Relaxed point defects in BeZn3Te4 (P63mc)

Each is one defect in a periodic cell, named by the atoms that it adds and removes. Nearby atoms may have rearranged, and its site needn't be the most stable one. Unless it was free, the lattice is the bulk crystal's, which may come from another functional.

P in place of one Te atom (Be6PTe23Zn18, charge +1), relaxed in r2SCAN+rVV10:
48
Lattice="8.4155 0 -6.9406 -4.2078 7.288 -6.9406 4.2078 7.288 6.9406" pbc="T T T"
Zn 6.316 6.025 -10.341
Zn 4.184 9.388 -10.261
Te 2.049 6.019 -7.772
Te 6.431 6.077 -7.736
Te 4.176 9.896 -7.75
Be 0.023 4.876 -6.955
Zn 4.258 4.826 -6.945
Zn 2.085 8.513 -6.928
Zn 6.297 8.571 -6.912
Be 8.521 5.151 -6.758
P 8.591 5.696 -4.636
Te -0.018 4.854 -4.491
Te 4.162 12.166 -4.462
Te 6.207 1.235 -4.357
Te 9.865 7.992 -4.438
Te 4.351 4.723 -4.32
Te -2.017 8.54 -4.3
Te 1.971 8.507 -4.304
Te 6.144 8.617 -4.286
Te 8.44 11.943 -4.283
Zn 6.535 6.1 -3.564
Be 4.238 2.415 -3.479
Zn 2.178 6.009 -3.534
Be 8.202 9.604 -3.504
Be -0.006 9.677 -3.475
Zn 6.306 13.282 -3.467
Zn 4.033 9.797 -3.374
Zn 2.093 13.338 -3.407
Zn 10.468 5.497 -3.316
Zn 0.465 2.736 -3.154
Te 8.409 9.715 -1.052
Te 4.231 2.43 -1.03
Te -0.029 9.727 -1.036
Te 2.104 6.029 -0.914
Te 6.443 6.056 -0.889
Te 10.475 5.999 -0.777
Te 2.201 13.335 -0.797
Te 4.155 9.835 -0.749
Te 0.023 2.694 -0.621
Zn 10.507 8.531 -0.078
Zn 2.144 1.254 0.007
Zn 4.28 4.847 -0.036
Be 8.411 4.938 0.024
Zn 2.027 8.482 -0.045
Zn 6.323 8.531 -0.016
Zn 0.049 12.097 0.048
Te 4.259 4.677 2.6
Te 6.418 8.537 2.642

P in place of one Te atom (Be12PTe47Zn36, charge -1), relaxed in r2SCAN+rVV10:
96
Lattice="0 0 13.8812 12.6233 7.288 0 0 14.5761 0" pbc="T T T"
Zn 2.125 1.24 0.04
Zn 4.194 4.839 0.041
Be 8.413 4.859 0.007
Zn 2.08 8.504 0.038
Zn 6.346 8.523 0.013
Zn 10.506 8.523 0.036
Zn 0 12.117 0.014
Be 4.203 12.147 0.005
Zn 8.424 12.129 0.035
Zn 6.285 15.806 0.013
Zn 10.55 15.799 0.042
Be 12.619 12.146 0.271
P 12.614 12.145 2.414
Te 8.407 4.854 2.468
Te 4.199 12.145 2.466
Te 6.397 8.555 2.645
Te 6.224 15.838 2.648
Te 12.617 19.336 2.649
Te 2.161 1.309 2.659
Te 4.152 4.762 2.664
Te 1.994 8.504 2.66
Te 10.459 8.592 2.661
Te 8.46 12.048 2.659
Te 10.629 15.798 2.662
Zn 1.812 5.905 3.35
Zn 10.796 13.197 3.349
Zn 12.619 10.044 3.351
Be 4.2 2.433 3.452
Zn 6.293 6.048 3.481
Zn 10.495 6.094 3.48
Be 0.002 9.709 3.452
Zn 4.176 9.719 3.48
Be 8.423 9.721 3.451
Zn 6.318 13.331 3.478
Zn 2.115 13.387 3.48
Zn 8.444 17.005 3.481
Te 4.217 2.433 5.924
Te 0.01 9.723 5.923
Te 8.42 9.725 5.923
Te 0.005 2.563 6.056
Te 1.988 6.01 6.051
Te 6.393 6.02 6.124
Te 10.425 6.033 6.122
Te 4.203 9.817 6.124
Te 2.195 13.327 6.125
Te 6.229 13.303 6.12
Te 10.635 13.301 6.055
Te 8.428 17.105 6.126
Zn 2.103 1.265 6.947
Zn 4.166 4.85 6.945
Be 8.412 4.86 6.937
Zn 2.076 8.478 6.945
Zn 10.529 8.549 6.944
Be 4.205 12.148 6.936
Zn 8.456 12.139 6.948
Be 12.621 12.149 6.943
Zn 10.559 15.771 6.945
Zn 6.343 8.523 6.953
Zn -0.001 12.124 6.954
Zn 6.29 15.804 6.954
Te 8.407 4.857 9.398
Te 4.201 12.143 9.397
Te 12.616 12.144 9.405
Te 2.18 1.283 9.59
Te 4.186 4.764 9.59
Te 2.011 8.532 9.592
Te 6.406 8.561 9.589
Te 10.444 8.563 9.59
Te 8.43 12.051 9.594
Te 6.219 15.843 9.593
Te 10.612 15.825 9.587
Te 12.62 19.328 9.593
Be 4.203 2.435 10.409
Zn 6.322 6.059 10.429
Zn 10.49 6.064 10.429
Be 0.001 9.708 10.408
Zn 4.199 9.737 10.43
Be 8.425 9.722 10.408
Zn 6.289 13.342 10.427
Zn 2.123 13.36 10.427
Zn 8.423 17.027 10.43
Zn 0 2.478 10.491
Zn 2.052 6.043 10.49
Zn 10.56 13.339 10.491
Te 4.21 2.438 12.864
Te 0.006 9.713 12.863
Te 8.428 9.726 12.862
Te 0.004 2.561 13.113
Te 1.983 6.005 13.11
Te 6.4 6.02 13.064
Te 10.425 6.023 13.061
Te 4.208 9.821 13.064
Te 2.196 13.318 13.061
Te 6.22 13.304 13.059
Te 10.635 13.299 13.114
Te 8.423 17.111 13.064
